Relaxed surfaces of MgS (P63/mmc)

Miller indices refer to the conventional cell with roughly a = 3.7 Å, c = 12.1 Å. A slab's termination, or an adsorbate's site, needn't be the most stable one. Unless it was free, the lattice is the bulk crystal's, which may come from another functional.

A (10-10) slab (16 Mg and 16 S atoms), relaxed in r2SCAN:
32
Lattice="3.6625 0 0 0 12.152 0 0 0 28.0644" pbc="T T F"
S 1.831 9.114 7.249
Mg 0 7.691 8.268
Mg 0 10.537 8.268
S 1.831 0.015 9.222
S 1.831 6.061 9.222
Mg 0 1.314 10.366
Mg 0 4.762 10.366
S 0 9.114 10.459
S 1.831 3.038 11.156
Mg 1.831 7.562 11.351
Mg 1.831 10.666 11.351
S 0 6.085 12.479
S 0 12.143 12.479
Mg 1.831 1.51 13.465
Mg 1.831 4.566 13.465
S 1.831 9.114 13.596
S 0 3.038 14.468
Mg 0 7.586 14.599
Mg 0 10.642 14.599
S 1.831 0.009 15.585
S 1.831 6.067 15.585
Mg 0 1.486 16.713
Mg 0 4.59 16.713
S 0 9.114 16.909
S 1.831 3.038 17.605
Mg 1.831 7.39 17.699
Mg 1.831 10.838 17.699
S 0 6.091 18.842
S 0 12.137 18.842
Mg 1.831 1.615 19.796
Mg 1.831 4.461 19.796
S 0 3.038 20.816

A (11-28) slab (36 Mg and 36 S atoms), relaxed in r2SCAN:
72
Lattice="6.3436 0 0 0 19.0339 0 0 0 23.7048" pbc="T T F"
S 6.273 1.138 7.091
S 1.846 5.903 7.129
S 0.07 10.655 7.091
S 4.498 15.42 7.129
Mg 0.818 3.492 7.381
Mg 1.068 8.289 7.424
Mg 5.525 13.009 7.381
Mg 5.276 17.806 7.424
S 3.149 9.132 8.317
S 3.195 18.649 8.317
Mg 4.348 1.929 8.445
S 5.157 4.44 8.357
Mg 3.906 6.626 8.391
Mg 1.995 11.446 8.445
S 1.187 13.957 8.357
Mg 2.438 16.143 8.391
Mg 1.097 0.625 9.348
Mg 5.247 10.142 9.348
S 2.151 2.985 9.428
S 4.193 12.502 9.428
Mg 0.948 5.484 9.516
S 6.183 7.769 9.494
Mg 5.396 15.001 9.516
S 0.161 17.286 9.494
Mg 2.105 8.736 10.642
Mg 4.238 18.253 10.642
S 5.34 1.587 10.726
Mg 4.266 3.995 10.695
S 3.105 6.341 10.737
S 1.004 11.104 10.726
Mg 2.078 13.512 10.695
S 3.238 15.858 10.737
Mg 1.118 2.53 11.846
Mg 5.226 12.047 11.846
S 2.164 0.181 11.852
S 0 4.939 11.852
Mg 5.226 7.349 11.859
S 4.179 9.698 11.852
S 0 14.456 11.852
Mg 1.118 16.866 11.859
S 3.238 3.538 12.967
Mg 2.078 5.883 13.01
S 1.004 8.291 12.978
S 3.105 13.055 12.967
Mg 4.266 15.4 13.01
S 5.34 17.808 12.978
Mg 4.238 1.143 13.062
Mg 2.105 10.66 13.062
S 0.161 2.109 14.211
Mg 5.396 4.395 14.188
S 6.183 11.626 14.211
Mg 0.948 13.912 14.188
S 4.193 6.894 14.276
S 2.151 16.411 14.276
Mg 5.247 9.254 14.357
Mg 1.097 18.771 14.357
Mg 2.438 3.252 15.314
S 1.187 5.439 15.347
Mg 1.995 7.949 15.26
Mg 3.906 12.769 15.314
S 5.157 14.956 15.347
Mg 4.348 17.466 15.26
S 3.195 0.747 15.388
S 3.149 10.264 15.388
Mg 5.276 1.589 16.281
Mg 5.525 6.387 16.324
Mg 1.068 11.106 16.281
Mg 0.818 15.904 16.324
S 4.498 3.976 16.576
S 0.07 8.741 16.614
S 1.846 13.493 16.576
S 6.273 18.258 16.614

A (10-11) slab (32 Mg and 32 S atoms), relaxed in r2SCAN:
64
Lattice="7.3249 0 0 1.8312 12.5591 0 0 0 26.5959" pbc="T T F"
S 7.326 0.549 6.961
S 3.745 9.307 7.365
S 7.274 9.293 7.372
Mg 1.843 10.781 7.413
Mg 5.51 7.617 8.076
Mg 1.847 7.868 8.269
S 7.326 5.892 8.63
S 3.657 5.959 8.638
Mg 1.594 1.11 8.673
Mg 5.728 1.117 8.666
Mg 5.501 10.371 8.882
S 3.66 2.421 9.255
Mg 1.866 4.364 9.319
Mg 5.457 4.377 9.373
S 7.32 2.58 9.91
S 3.716 11.777 10.18
S 7.267 11.787 10.183
S 5.502 8.513 10.585
S 1.827 8.483 10.653
Mg 3.646 6.8 11.093
Mg 7.346 6.774 11.075
Mg 3.659 0.313 11.573
Mg 7.325 0.315 11.576
S 1.868 5.01 11.744
S 5.464 5.066 11.79
Mg 3.625 9.779 11.882
Mg 7.362 9.776 11.879
Mg 7.324 3.338 12.389
Mg 3.663 3.362 12.526
S 1.846 1.612 12.926
S 5.478 1.635 12.934
S 5.497 10.924 13.301
S 1.828 10.99 13.294
S 3.648 7.743 13.67
S 7.341 7.72 13.662
Mg 1.83 5.992 14.069
Mg 5.495 6.017 14.207
Mg 3.7 12.135 14.714
Mg 7.287 12.139 14.717
S 7.355 4.289 14.806
S 3.626 4.345 14.852
Mg 1.835 9.042 15.023
Mg 5.494 9.04 15.02
Mg 1.848 2.555 15.503
Mg 5.473 2.581 15.521
S 3.666 0.872 15.943
S 7.317 0.842 16.011
S 3.609 10.137 16.416
S 7.383 10.127 16.413
S 5.498 6.775 16.686
Mg 7.361 4.978 17.223
Mg 3.628 4.991 17.277
S 1.834 6.934 17.341
Mg 1.824 11.543 17.714
Mg 3.9 8.245 17.923
Mg 7.091 8.238 17.93
S 1.837 3.396 17.958
S 5.492 3.463 17.966
Mg 3.647 1.487 18.327
Mg 7.308 1.738 18.519
S 1.749 0.048 19.231
S 5.545 0.062 19.224
Mg 5.482 11.133 19.183
S 5.492 8.806 19.635

A (10-13) slab (40 Mg and 40 S atoms), relaxed in r2SCAN with the first 32 atoms held:
80
Lattice="7.3249 0 0 1.8312 15.4342 0 0 0 26.8065" pbc="T T F"
S 3.662 5.657 11.413
S 7.325 5.657 11.413
Mg 3.662 3.174 12.155
Mg 7.325 3.174 12.155
S 1.831 8.701 12.454
S 5.494 8.701 12.454
Mg 3.662 10.565 12.571
Mg 7.325 10.565 12.571
S 1.831 12.396 12.662
S 5.494 12.396 12.662
Mg 3.662 14.228 12.753
Mg 7.325 14.228 12.753
S 3.662 0.658 12.87
S 7.325 0.658 12.87
Mg 1.831 6.185 13.17
Mg 5.494 6.185 13.17
S 1.831 3.701 13.911
S 5.494 3.701 13.911
Mg 1.831 1.218 14.652
Mg 5.494 1.218 14.652
S 3.662 6.745 14.951
S 7.325 6.745 14.951
Mg 1.831 8.609 15.068
Mg 5.494 8.609 15.068
S 3.662 10.441 15.159
S 7.325 10.441 15.159
Mg 1.831 12.272 15.251
Mg 5.494 12.272 15.251
S 3.662 14.136 15.368
S 7.325 14.136 15.368
Mg 3.662 4.229 15.667
Mg 7.325 4.229 15.667
S 1.831 12.544 7.52
S 5.493 12.514 7.521
S 3.662 0.666 7.601
S 7.324 0.8 7.609
Mg 7.327 6.746 7.686
Mg 3.665 14.225 7.694
Mg 7.322 14.226 7.695
S 3.661 4.341 7.807
Mg 1.918 2.497 7.862
Mg 5.406 2.498 7.864
S 7.325 4.432 7.857
Mg 1.828 10.277 8.456
Mg 5.495 10.264 8.462
S 1.835 7.804 8.747
S 5.49 7.794 8.754
Mg 1.943 4.986 9.568
Mg 5.381 4.99 9.566
S 3.66 10.667 10.027
S 7.326 10.707 10.033
Mg 1.825 12.648 10.102
Mg 5.499 12.646 10.094
Mg 3.662 0.739 10.224
Mg 7.325 0.762 10.2
S 3.658 14.375 10.231
S 7.328 14.385 10.232
S 1.833 2.575 10.414
S 5.492 2.579 10.414
Mg 3.661 8.113 10.638
Mg 7.326 8.13 10.641
S 3.659 1.802 16.322
S 7.329 1.804 16.323
Mg 9.004 14.8 17.349
Mg 5.646 14.798 17.35
Mg 3.665 6.637 17.487
Mg 7.323 6.639 17.48
S 1.832 4.723 17.569
S 5.493 4.752 17.555
Mg 3.663 10.233 17.603
S 1.827 8.408 17.73
S 5.498 8.417 17.731
Mg 7.324 10.276 17.696
Mg 1.832 2.221 17.886
Mg 5.493 2.265 17.933
S 1.827 12.006 17.969
S 5.498 12.011 17.967
S 5.494 0.13 18.946
S 3.662 15.401 18.862
Mg 3.662 13.086 18.992
